Relaxed surfaces of SnMg2Ta2O9 (C2/c)

Miller indices refer to the conventional cell with roughly a = 17.6 Å, b = 5.1 Å, c = 7.3 Å, beta = 106.8°. A slab's termination, or an adsorbate's site, needn't be the most stable one. Unless it was free, the lattice is the bulk crystal's, which may come from another functional.

A (100) slab (8 Mg, 36 O, 4 Sn and 8 Ta atoms), relaxed in r2SCAN:
56
Lattice="5.1499 0 0 0 7.2582 0 0 0 31.3538" pbc="T T F"
O 0.207 1.243 7.071
O 4.943 4.872 7.071
Ta 0.21 3.082 7.8
Ta 4.94 6.711 7.8
O 1.875 3.379 8.29
O 3.275 7.008 8.29
O 4.454 2.85 9.363
O 0.696 6.479 9.363
Mg 2.618 3.459 10.199
Mg 2.532 7.088 10.199
O 1.718 1.652 10.616
O 3.432 5.281 10.616
O 4.173 0.541 11.345
O 0.977 4.17 11.345
Sn 0.019 2.348 11.373
Sn 5.131 5.978 11.373
O 3.468 3.011 12.171
O 1.682 6.641 12.171
Mg 2.575 1.19 12.543
Mg 2.575 4.819 12.543
O 0.795 1.975 13.355
O 4.355 5.604 13.355
O 3.48 0.967 14.462
O 1.67 4.596 14.462
Ta 5.079 1.804 14.962
Ta 0.071 5.433 14.962
O 4.284 3.585 15.291
O 0.866 7.214 15.291
O 1.709 2.277 16.062
O 3.44 5.906 16.062
Ta 2.646 0.429 16.392
Ta 2.504 4.058 16.392
O 4.245 1.266 16.892
O 0.905 4.895 16.892
O 1.78 0.258 17.999
O 3.37 3.888 17.999
Mg 0 1.043 18.811
Mg 0 4.672 18.811
O 0.893 2.851 19.182
O 4.257 6.48 19.182
O 3.552 1.693 20.008
Sn 2.594 3.514 19.981
O 1.598 5.322 20.008
Sn 2.556 7.143 19.981
O 0.857 0.581 20.738
O 4.293 4.21 20.738
Mg 0.043 2.403 21.155
Mg 5.107 6.032 21.155
O 1.879 3.012 21.99
O 3.271 6.641 21.99
O 4.45 2.483 23.064
O 0.7 6.112 23.064
Ta 2.785 2.781 23.554
Ta 2.365 6.41 23.554
O 2.368 0.99 24.283
O 2.782 4.619 24.283

A (20-1) slab (16 Mg, 72 O, 8 Sn and 16 Ta atoms), relaxed in r2SCAN with the first 42 atoms held:
112
Lattice="10.19 0 0 -2.6027 9.9655 0 0 0 27.5787" pbc="T T F"
Ta 0.998 2.848 11.567
Ta -0.304 7.831 11.567
O 8.067 0.261 11.912
O 6.765 5.243 11.912
Mg 3.956 1.027 12.212
Mg 6.575 1.711 12.197
O 4.859 2.928 12.205
Mg 2.655 6.01 12.212
Mg 5.274 6.694 12.197
O 3.557 7.911 12.205
O 2.063 4.015 12.497
O 0.762 8.998 12.497
Ta 8.266 4.746 12.842
Ta 6.964 9.729 12.842
O 0.079 1.788 12.963
O -1.222 6.77 12.963
O 7.855 2.985 13.328
O 6.554 7.968 13.328
O 5.624 0.563 13.591
O 4.323 5.546 13.591
Sn 3.759 3.643 13.789
Sn 2.457 8.626 13.789
O 3.194 1.74 13.988
O 1.893 6.722 13.988
O -0.338 4.301 14.251
O -1.639 9.283 14.251
O 8.739 0.515 14.616
O 7.438 5.498 14.616
Ta 9.442 2.539 14.737
Ta 8.14 7.522 14.737
O 5.454 3.27 15.081
O 4.152 8.253 15.081
Mg 2.243 0.592 15.382
Mg 4.862 1.276 15.366
O 2.658 4.358 15.374
Mg 0.942 5.574 15.382
Mg 3.561 6.258 15.366
O 1.357 9.341 15.374
O 0.752 2.042 15.667
O -0.55 7.025 15.667
Ta 6.52 4.437 16.011
Ta 5.218 9.42 16.011
O 8.808 1.438 7.196
O 3.255 4.789 7.645
O 5.828 7.647 7.585
Sn 6.045 9.559 7.604
O 1.959 9.488 7.773
Mg 4.544 6.237 8.282
O 0.734 6.641 8.368
O 2.133 1.763 8.476
O 9.021 4.243 8.614
O -2.371 9.263 8.603
Mg 5.53 0.984 8.865
Ta 3.022 3.593 8.946
O 7.364 0.195 9.037
Mg 8.478 2.328 9.013
O 4.675 2.685 9.039
Ta 1.645 8.233 9.001
O 6.111 5.336 9.065
Mg 7.031 7.076 9.248
O 3.361 7.527 9.294
Ta -0.162 5.369 9.547
Ta 1.285 0.511 9.572
O 1.301 3.999 9.876
O 0.039 8.993 9.893
O -0.083 1.714 10.16
O -1.407 6.701 10.168
O 7.015 2.539 10.403
Sn 5.686 4 10.448
O 3.746 4.759 10.398
O 2.5 9.87 10.486
O 5.829 7.711 10.63
Sn 4.32 8.936 10.6
O 1.079 6.677 11.013
O 2.337 1.615 11.101
O -0.607 4.332 11.453
O -1.877 9.32 11.486
O 8.093 2.949 16.093
O 6.823 7.937 16.126
O 6.482 0.688 16.478
O 5.136 5.592 16.566
O 0.386 4.558 16.948
Sn 1.896 3.332 16.978
O 3.716 2.398 17.092
Sn 0.529 8.268 17.131
O 2.47 7.509 17.181
O -0.799 9.73 17.175
O 8.902 0.589 17.419
O 7.622 5.568 17.41
O 6.177 3.275 17.685
O 4.914 8.27 17.703
Ta 7.534 1.792 18.007
Ta 6.378 6.9 18.032
O 2.855 4.742 18.284
Mg -0.815 5.192 18.331
O 1.454 2.108 18.542
O 0.105 6.932 18.514
O 1.54 9.584 18.54
Ta 4.571 4.035 18.578
Ta 3.194 8.676 18.633
Mg -2.263 9.941 18.565
Mg 3.288 1.319 18.714
O 8.587 3.006 18.976
O 7.384 8.026 18.964
O 6.686 0.54 19.103
O 5.482 5.628 19.21
Mg 1.672 6.031 19.296
O 4.257 2.78 19.806
O 2.961 7.479 19.934
Sn 0.171 2.71 19.975
O 0.388 4.621 19.994
O 0.011 0.865 20.382

A (001) slab (16 Mg, 72 O, 8 Sn and 16 Ta atoms), relaxed in r2SCAN:
112
Lattice="9.3175 0 0 -2.8464 9.8986 0 0 0 28.8595" pbc="T T F"
O -1.832 8.688 6.697
O 4.911 4.152 6.764
O 4.25 9.012 7.179
Sn 6.143 9.721 7.543
O 2.165 3.831 7.567
O 1.131 8.834 7.566
O 8.562 1.617 8.053
Ta 3.891 3.731 8.09
Mg -0.665 8.197 8.214
Ta 2.775 8.617 8.212
Mg 0.584 3.057 8.325
O 4.122 1.884 8.674
O 2.755 6.803 8.709
O -0.762 4.119 9.2
O -2.314 9.043 9.292
O 4.329 4.834 9.744
O 2.905 9.777 9.751
O -0.559 7.042 9.93
O 1.082 2.061 10.067
Mg 8.142 2.385 10.114
Ta 4.349 1.302 10.435
O 6.089 2.661 10.448
Mg 6.744 7.365 10.39
Ta 2.993 6.217 10.524
O 4.675 7.688 10.456
O 1.643 5.003 10.737
O 0.203 9.893 10.673
Sn -0.514 5.192 10.82
Sn 0.926 0.308 10.98
O 8.085 0.505 11.085
O 6.65 5.452 11.071
O 3.701 2.796 11.394
Ta 5.405 4.119 11.367
O 2.275 7.754 11.387
Ta 3.963 9.123 11.446
Mg 1.605 3.163 11.729
Mg 0.194 8.099 11.72
O -0.571 3.425 11.825
O -1.975 8.434 11.902
O 5.423 0.648 12.178
O 4.038 5.603 12.187
O -0.272 6.291 12.599
O 1.172 1.348 12.714
O 5.781 3.443 13.204
O 4.381 8.387 13.211
Mg -0.2 2.627 13.644
O 1.543 4.03 13.558
O 0.099 8.992 13.586
Mg -1.617 7.578 13.681
O 7.548 1.228 13.928
Ta 5.382 1.487 13.964
O 6.123 6.176 13.955
Ta 3.977 6.411 13.976
O 2.201 6.814 14.212
O 3.614 1.859 14.258
Sn 0.489 5.501 14.374
Sn 1.915 0.549 14.486
O 8.107 4.191 14.601
O 6.675 9.135 14.648
Ta 6.339 4.563 14.896
O 4.174 4.822 14.932
Ta 4.898 9.538 14.883
O 2.752 9.773 14.905
Mg 2.604 3.423 15.216
Mg 1.175 8.371 15.179
O 0.861 2.02 15.302
O -0.541 6.957 15.274
O 4.494 7.562 15.649
O 5.941 2.607 15.656
O 1.232 4.702 16.145
O -0.171 9.658 16.26
O 7.684 0.446 16.673
O 6.299 5.402 16.682
O 2.975 2.625 17.035
O 1.533 7.515 16.957
Mg 0.799 2.887 17.131
Mg -0.636 7.849 17.14
Ta 4.913 6.826 17.413
Ta 6.317 1.931 17.492
O 8.02 3.254 17.466
O 6.6 8.195 17.473
O 5.072 0.597 17.788
O 3.637 5.545 17.774
Sn 1.479 5.742 17.88
Sn 2.918 0.858 18.039
O 0.761 1.047 18.123
O -0.645 6.056 18.186
Ta 5.882 9.731 18.335
O 5.633 3.389 18.411
Ta 7.373 4.748 18.425
O 4.2 8.26 18.403
Mg 2.131 8.584 18.47
Mg 3.58 3.665 18.745
O 1.322 3.989 18.793
O 0.117 8.906 18.93
O 7.393 1.216 19.115
O 5.971 6.171 19.108
O 1.872 6.905 19.568
O 3.167 1.931 19.66
O 7.6 4.166 20.185
O 6.121 9.145 20.15
Mg 1.82 2.993 20.535
Ta 6.1 7.332 20.647
Mg 0.223 7.752 20.645
Ta 7.83 2.318 20.77
O 3.16 4.433 20.807
O 0.239 2.219 21.293
Sn 2.733 6.228 21.316
O -1.573 7.115 21.294
O 4.626 6.937 21.681
O 6.811 1.898 22.096
O 1.39 7.26 22.163

A (51-2) slab (20 Mg, 90 O, 10 Sn and 20 Ta atoms), relaxed in r2SCAN:
140
Lattice="10.19 0 0 -0.8174 12.5737 0 0 0 28.1173" pbc="T T F"
O 5.067 3.868 7.442
O 7.357 0.67 7.903
O 8.061 3.649 8.041
O 2.641 2.173 8.136
O 8.006 6.346 8.112
O 3.463 7.999 8.188
O 4.863 10.514 8.167
O 0.819 12.01 8.224
Mg 6.595 4.819 8.353
O 2.842 5.303 8.365
O 7.885 9.927 8.63
Ta 3.805 3.669 8.672
Mg 6.495 11.535 8.72
Sn 8.454 1.907 8.886
Mg 9.305 4.808 8.992
Ta 3.519 9.714 9.033
Mg 9.415 11.133 8.99
Sn 7.936 8.007 9.061
Ta 2.664 0.58 9.184
Ta 2.345 6.866 9.38
O 0.606 6.16 9.612
O 9.157 0.075 9.733
O 1.739 8.736 9.725
O 4.444 1.751 9.787
O 9.868 3.002 9.875
O 6.122 7.687 9.869
O 2.855 11.462 9.894
O 5.104 4.537 9.955
O 1.628 0.966 10.635
O 7.196 2.295 10.623
O 2.736 3.794 10.695
O 8.335 5.208 10.719
O 3.584 6.623 10.824
O 8.982 8.118 10.765
O 4.316 9.46 10.752
O 5.244 12.207 10.827
O -0.431 10.718 10.875
Ta 5.678 1.441 11.185
Mg 1.044 2.825 11.374
Mg 0.692 9.136 11.393
Sn 9.764 6.266 11.54
Ta 5.248 7.768 11.474
Sn 9.296 12.572 11.547
Mg 8.623 3.411 11.647
Ta 4.041 4.642 11.662
Ta 3.652 11.243 11.83
Mg 8.296 9.663 11.964
O 4.064 0.414 12.277
O 9.552 1.728 12.347
O 0.206 4.475 12.316
O 1.013 7.375 12.337
O 2.14 10.297 12.34
O 4.99 3.083 12.395
O 5.683 6.048 12.352
O 6.511 8.776 12.447
O 7.616 11.539 12.425
O 3.019 5.258 13.114
O 6.531 1.187 13.196
O 4.13 8.197 13.19
O 1.8 2.533 13.29
O 7.385 3.969 13.322
O 8.499 6.641 13.264
O -0.516 9.421 13.282
O 4.974 10.884 13.286
O 0.216 12.377 13.279
Mg 2.78 0.906 13.849
Ta 7.002 5.729 13.82
Ta 6.57 12.138 13.812
Mg 2.442 7.108 13.878
Sn 1.301 4.303 14.059
Sn 0.893 10.59 14.059
Mg 0.161 1.498 14.24
Ta 5.791 2.878 14.297
Mg -0.177 7.7 14.268
Ta 5.405 9.042 14.305
O 5.408 4.638 14.795
O 0.803 6.073 14.828
O 1.569 8.802 14.839
O 7.002 10.296 14.832
O 2.301 11.759 14.835
O 8.663 0.409 14.927
O 4.293 1.965 14.853
O 6.261 7.419 14.921
O 9.773 3.348 15.004
O 7.803 5.523 15.722
O 4.359 9.641 15.693
O 5.464 12.404 15.671
O 1.59 1.231 15.78
O 7.109 2.558 15.766
O 2.397 4.131 15.801
O 3.24 6.879 15.771
O 8.729 8.192 15.84
O -0.355 10.883 15.777
Mg 3.679 11.517 16.154
Ta 8.323 9.937 16.287
Ta 8.751 3.964 16.455
Mg 4.17 5.195 16.47
Ta 7.544 0.838 16.644
Sn 3.028 2.34 16.578
Sn 2.679 8.608 16.57
Mg 1.559 5.781 16.743
Mg 1.094 12.044 16.724
Ta 7.115 7.165 16.932
O 2.216 10.462 17.242
O 9.208 1.983 17.294
O 6.731 8.973 17.29
O 3.811 0.488 17.353
O 4.458 3.398 17.399
O -0.133 4.812 17.422
O 7.659 11.72 17.366
O 5.597 6.312 17.494
O 0.975 7.64 17.482
O 6.671 0.92 18.248
O 7.688 4.07 18.162
O 2.925 5.604 18.243
O 9.12 9.718 18.223
O 8.348 6.855 18.33
O 3.636 8.531 18.384
O 0.046 12.444 18.393
O 1.996 2.446 18.505
Ta 0.257 1.741 18.737
Ta -0.061 8.026 18.933
Sn 4.856 0.599 19.057
Mg 3.488 3.798 19.125
Mg 2.56 10.047 19.127
Ta 8.456 11.466 19.084
Sn 4.338 6.699 19.232
Ta 8.988 4.937 19.445
Mg 5.48 9.645 19.397
O 4.09 11.253 19.488
O 9.951 3.303 19.752
Mg 6.198 3.787 19.765
O 9.33 0.607 19.929
O 0.967 9.17 19.893
O 4.787 2.26 20.006
O -0.039 6.433 19.981
O 7.113 10.666 19.951
O 4.731 4.958 20.076
O 5.436 7.936 20.214
O 7.726 4.739 20.675
